Relaxed structures: P63/mmc ScTe(10-10) on P63/mmc Ru(10-10)

1 cell of ScTe(10-10) on 5 of Ru(10-10), with [1-210] along [0001]; the film is strained by +3.5% and −1.6% in the plane and −0.5% along its normal. The learned potential PET-MAD placed the film on the substrate, for up to three pairs of terminations. DFT then relaxed up to 6 Å on each side of the interface, with the rest of the substrate held and the rest of the film rigid, and the same atoms of each slab alone.

The interface (50 Ru, 16 Sc and 16 Te atoms), relaxed in r2SCAN+rVV10:
82
Lattice="0 4.2669 0 -13.4958 0 0 0 0 40.32" pbc="T T F"
Ru -10.796 3.196 7.231
Ru -8.097 3.196 7.231
Ru -5.397 3.196 7.231
Ru -2.698 3.196 7.231
Ru 0.001 3.196 7.231
Ru -12.144 1.063 7.892
Ru -9.445 1.063 7.892
Ru -6.746 1.063 7.892
Ru -4.047 1.063 7.892
Ru -1.348 1.063 7.892
Ru -12.147 3.199 9.416
Ru -9.448 3.199 9.416
Ru -6.749 3.199 9.416
Ru -4.05 3.199 9.416
Ru -1.35 3.199 9.416
Ru -10.797 1.065 10.186
Ru -8.098 1.065 10.186
Ru -5.399 1.065 10.186
Ru -2.699 1.065 10.186
Ru 0 1.065 10.186
Ru -10.797 3.2 11.77
Ru -8.098 3.2 11.77
Ru -5.399 3.2 11.77
Ru -2.7 3.2 11.77
Ru -0.001 3.2 11.77
Ru -12.156 1.066 12.527
Ru -9.452 1.066 12.508
Ru -6.739 1.066 12.503
Ru -4.041 1.066 12.547
Ru -1.347 1.066 12.545
Ru -12.148 3.2 14.102
Ru -9.47 3.199 14.07
Ru -6.711 3.2 14.067
Ru -1.358 3.2 14.117
Ru -4.029 3.199 14.15
Ru -8.092 1.067 14.802
Ru -13.492 1.067 14.918
Ru -10.809 1.067 14.868
Ru -5.372 1.066 14.889
Ru -2.693 1.066 14.935
Ru -8.087 3.2 16.267
Ru -13.482 3.2 16.363
Ru -10.802 3.2 16.391
Ru -5.39 3.2 16.399
Ru -2.689 3.2 16.455
Ru -9.414 1.067 17.054
Ru -6.765 1.066 17.105
Ru -12.091 1.067 17.249
Ru -4.064 1.066 17.185
Ru -1.341 1.066 17.274
Sc -8.245 3.201 18.728
Sc -13.436 3.202 18.844
Te -10.39 1.069 19.427
Te -6.152 1.068 19.589
Te -1.929 1.069 19.969
Sc -3.373 3.203 21.403
Te -12.181 3.205 21.644
Sc -6.627 3.201 21.598
Sc -10.284 1.07 22.297
Sc -0.262 1.073 22.713
Te -5.024 1.068 22.76
Te -8.616 3.198 23.692
Te -1.827 3.211 23.856
Sc -6.887 1.054 25.006
Sc -3.374 1.085 25.008
Te -11.877 1.067 25.083
Sc -10.121 3.217 26.244
Te -5.13 3.205 26.17
Sc -0.139 3.188 26.243
Te -8.494 1.078 27.32
Te -1.768 1.06 27.322
Sc -7.011 3.207 28.583
Sc -3.25 3.197 28.592
Te -11.881 3.2 28.683
Te -5.133 1.068 29.471
Sc -10.04 1.068 29.608
Sc -0.231 1.067 29.616
Te -8.686 3.201 31.082
Te -1.579 3.201 31.09
Sc -6.756 1.069 31.756
Sc -3.513 1.068 31.758
Te -5.135 3.203 33.072

The strained slab of P63/mmc ScTe(10-10) alone (16 Sc and 16 Te atoms), relaxed in r2SCAN+rVV10:
32
Lattice="0 4.2669 0 -13.4958 0 0 0 0 28" pbc="T T F"
Te -11.779 1.079 6.516
Sc -13.388 3.213 7.823
Sc -10.168 3.212 7.824
Te -8.232 1.078 8.509
Te -1.824 1.08 8.515
Sc -6.901 3.211 9.976
Sc -3.161 3.214 9.978
Te -11.779 3.213 10.131
Sc -9.924 1.076 11.025
Te -5.03 1.079 10.975
Sc -0.134 1.083 11.033
Te -8.423 3.205 12.284
Te -1.639 3.221 12.286
Sc -6.786 1.065 13.39
Sc -3.273 1.096 13.392
Te -11.776 1.079 13.467
Sc -10.02 3.228 14.628
Te -5.029 3.216 14.554
Sc -0.038 3.199 14.627
Te -8.393 1.09 15.704
Te -1.667 1.072 15.706
Sc -6.91 3.218 16.967
Sc -3.149 3.208 16.976
Te -11.78 3.211 17.067
Te -5.032 1.079 17.855
Sc -9.939 1.079 17.992
Sc -0.13 1.078 18
Te -8.585 3.213 19.466
Te -1.478 3.212 19.475
Sc -6.655 1.081 20.14
Sc -3.412 1.079 20.142
Te -5.034 3.214 21.456
